Relaxed point defects in Al2ZnSnSb4 (I-4)

Each is one defect in a periodic cell, named by the atoms that it adds and removes. Nearby atoms may have rearranged, and its site needn't be the most stable one. Unless it was free, the lattice is the bulk crystal's, which may come from another functional.

One interstitial H atom (Al12HSb24Sn6Zn6, charge +1), loosely relaxed in r2SCAN+rVV10:
49
Lattice="3.1111 -9.3333 -6.2178 3.1111 9.3333 -6.2178 9.3333 -3.1111 6.2178" pbc="T T T"
Zn 6.225 -3.166 -9.327
H 6.876 2.188 -8.589
Sb 7.826 -4.622 -7.86
Sb 4.609 -1.683 -7.897
Sb 10.83 -1.708 -7.864
Sb 4.574 4.582 -7.826
Sb 8.068 1.338 -7.607
Sn 6.216 -6.275 -6.251
Sn 12.405 -0.013 -6.268
Al 9.323 -3.161 -6.202
Sn 6.146 -0.133 -6.125
Sb 7.868 -7.839 -4.598
Sb 10.814 -4.658 -4.58
Sb 4.644 -4.603 -4.628
Sb 14.017 -1.661 -4.645
Sb 4.585 1.59 -4.562
Sb 10.819 1.561 -4.558
Sb 7.829 4.625 -4.563
Sb 4.55 7.775 -4.601
Sb 7.87 -1.666 -4.537
Zn 2.828 -5.974 -3.428
Al 6.285 -9.453 -3.212
Zn 9.345 -6.259 -3.115
Al 6.229 -3.146 -3.055
Al 12.422 -3.137 -3.1
Zn 3.111 -0.032 -3.124
Zn 9.326 -0.028 -3.097
Al 6.232 3.082 -3.091
Al 12.439 3.103 -3.106
Zn 9.346 6.199 -3.112
Sb 10.941 -7.728 -1.655
Sb 1.501 1.433 -1.67
Sb 10.926 4.722 -1.653
Sb 7.753 -4.789 -1.639
Sb 4.716 -1.485 -1.647
Sb 10.927 -1.505 -1.642
Sb 7.737 1.445 -1.639
Al 12.433 -6.237 -0.015
Sn 3.113 -3.118 -0.017
Sn 9.328 -3.133 0.008
Al 6.23 -0.025 -0.001
Al 12.424 -0.048 0.011
Sn 9.337 3.084 -0.004
Al 6.28 -6.163 0.088
Sb 10.969 -4.74 1.631
Sb 7.693 -1.533 1.637
Sb 10.968 1.479 1.633
Al 9.332 -0.028 3.099
Al 9.333 -3.14 6.19

One interstitial H atom (Al12HSb24Sn6Zn6, charge -1), loosely relaxed in r2SCAN+rVV10:
49
Lattice="3.1111 -9.3333 -6.2178 3.1111 9.3333 -6.2178 9.3333 -3.1111 6.2178" pbc="T T T"
Zn 6.226 -3.063 -9.345
Sb 8.04 1.452 -7.995
Sb 7.866 -4.531 -7.909
Sb 4.66 4.482 -7.896
Sb 10.942 -1.696 -7.836
Sb 4.637 -1.599 -7.846
Sn 6.187 -6.084 -6.264
Sn 6.276 0.076 -6.263
Al 9.299 3.076 -6.265
Al 9.333 -3.065 -6.204
Al 3.102 -3.046 -6.201
Sn 12.443 0.017 -6.188
Al 3.109 3.117 -6.202
Sn 6.184 6.172 -6.248
Sb 7.869 -7.493 -4.558
Sb 10.864 -4.555 -4.595
Sb 4.566 -4.549 -4.558
Sb 14.137 -1.562 -4.577
Sb 7.867 -1.545 -4.582
Sb 4.618 1.634 -4.576
Sb 10.782 1.622 -4.566
Sb 7.867 4.598 -4.589
Sb 4.587 7.836 -4.632
Al 6.596 -9.545 -3.459
Zn 3.272 -6.303 -3.057
Al 6.25 -3.062 -3.113
Al 12.489 -3.061 -3.108
Zn 3.125 0.033 -3.128
Al 12.494 3.054 -3.109
Zn 9.413 6.112 -3.065
Zn 9.422 -6.061 -3.028
Zn 9.263 0.091 -3.033
Al 6.289 3.065 -3.044
Sb 4.673 -1.49 -1.651
Sb 10.937 -1.438 -1.656
Sb 10.943 -7.666 -1.614
Sb 7.721 -4.69 -1.6
Sb 1.527 1.498 -1.633
Sb 10.982 4.637 -1.603
Sb 7.554 1.319 -1.46
Sn 9.323 -3.046 0.01
Sn 9.26 3.043 -0.026
Al 5.761 -0.278 0.448
H 4.63 -1.082 1.545
Sb 10.946 -4.672 1.644
Sb 10.964 1.535 1.641
Sb 7.727 -1.533 1.738
Al 9.35 0.032 3.139
Al 9.324 -3.103 6.203

One interstitial H atom (Al12HSb24Sn6Zn6, charge -3), loosely relaxed in r2SCAN+rVV10:
49
Lattice="3.1111 -9.3333 -6.2178 3.1111 9.3333 -6.2178 9.3333 -3.1111 6.2178" pbc="T T T"
Zn 6.197 -3.133 -9.324
Al 9.26 0.009 -9.307
Sb 7.838 -4.613 -7.893
Sb 4.584 -1.623 -7.884
Sb 10.881 -1.602 -7.926
Sb 7.797 1.664 -7.837
Sb 4.64 4.679 -7.832
Al 9.401 -3.138 -6.325
Sn 6.203 -6.179 -6.202
Al 15.519 -3.132 -6.187
Sn 6.166 0.022 -6.205
Al 9.275 3.151 -6.162
Sb 7.878 -1.694 -4.74
Sb 4.41 1.649 -4.705
Sb 10.81 -4.58 -4.636
Sb 4.583 -4.543 -4.556
Sb 14.079 -1.562 -4.577
Sb 10.802 1.66 -4.561
Sb 7.773 4.637 -4.567
Sb 4.557 7.815 -4.567
Sb 7.762 -7.735 -4.467
Zn 9.32 -0.072 -3.292
Al 6.099 3.069 -3.238
Zn 3.088 -6.159 -3.09
Zn 9.298 -6.083 -3.105
Al 12.411 -3.091 -3.147
Al 6.226 -2.989 -3.084
Zn 3.152 0.004 -3.076
Zn 9.38 6.091 -3.052
Al 12.417 3.196 -3.037
Sb 7.299 1.049 -2.082
Sb 10.955 -7.657 -1.725
Sb 10.887 -1.438 -1.713
Sb 7.674 -4.691 -1.591
Sb 5.05 -1.103 -1.63
Sb 1.507 1.457 -1.588
Sb 10.884 4.672 -1.48
Sn 3.243 -2.91 -0.112
Al 12.369 0.088 -0.101
Sn 8.992 2.771 -0.104
Sn 9.341 -9.263 -0.024
Al 12.415 -6.2 -0.013
Sn 9.339 -3.064 0.006
Al 6.614 0.428 0.384
H 7.684 1.508 1.082
Sb 10.969 -4.694 1.649
Sb 10.966 1.514 1.604
Sb 7.721 -1.579 1.738
Al 9.402 -0.018 3.102

One interstitial H atom (Al12HSb24Sn6Zn6, charge -2, atomic moments summing to 0.4 μB), loosely relaxed in r2SCAN+rVV10:
49
Lattice="3.1111 -9.3333 -6.2178 3.1111 9.3333 -6.2178 9.3333 -3.1111 6.2178" pbc="T T T"
Zn 6.215 -3.067 -9.339
Sb 8.058 1.45 -7.998
Sb 7.886 -4.534 -7.931
Sb 10.951 -1.691 -7.859
Sb 4.674 4.494 -7.905
Sb 4.625 -1.618 -7.825
Sn 6.198 -6.074 -6.264
Sn 6.283 0.079 -6.271
Al 9.3 3.075 -6.269
Al 3.093 -3.051 -6.17
Al 9.353 -3.054 -6.239
Sn 12.443 0.043 -6.161
Al 3.123 3.133 -6.229
Sn 6.203 6.193 -6.22
Sb 10.865 -4.543 -4.606
Sb 7.872 -1.559 -4.601
Sb 14.163 -1.591 -4.575
Sb 4.608 1.636 -4.589
Sb 7.89 4.548 -4.582
Sb 4.539 7.855 -4.626
Sb 7.856 -7.495 -4.531
Sb 4.569 -4.553 -4.539
Sb 10.727 1.657 -4.544
Al 6.588 -9.576 -3.482
Al 6.258 -3.056 -3.111
Al 12.512 -3.072 -3.116
Zn 3.126 0.036 -3.133
Al 6.298 3.037 -3.05
Al 12.472 3.044 -3.098
Zn 9.408 6.084 -3.066
Zn 3.273 -6.322 -3.05
Zn 9.433 -6.043 -3.033
Zn 9.232 0.089 -3.031
Sb 4.701 -1.464 -1.671
Sb 10.951 -1.431 -1.683
Sb 10.966 -7.639 -1.627
Sb 7.73 -4.681 -1.592
Sb 1.53 1.501 -1.626
Sb 10.981 4.637 -1.594
Sb 7.52 1.287 -1.436
Sn 9.331 -3.022 0.014
Sn 9.253 3.035 -0.029
Al 5.768 -0.26 0.446
H 4.601 -1.09 1.522
Sb 10.967 1.526 1.633
Sb 10.925 -4.675 1.663
Sb 7.714 -1.53 1.761
Al 9.353 0.041 3.146
Al 9.317 -3.104 6.203
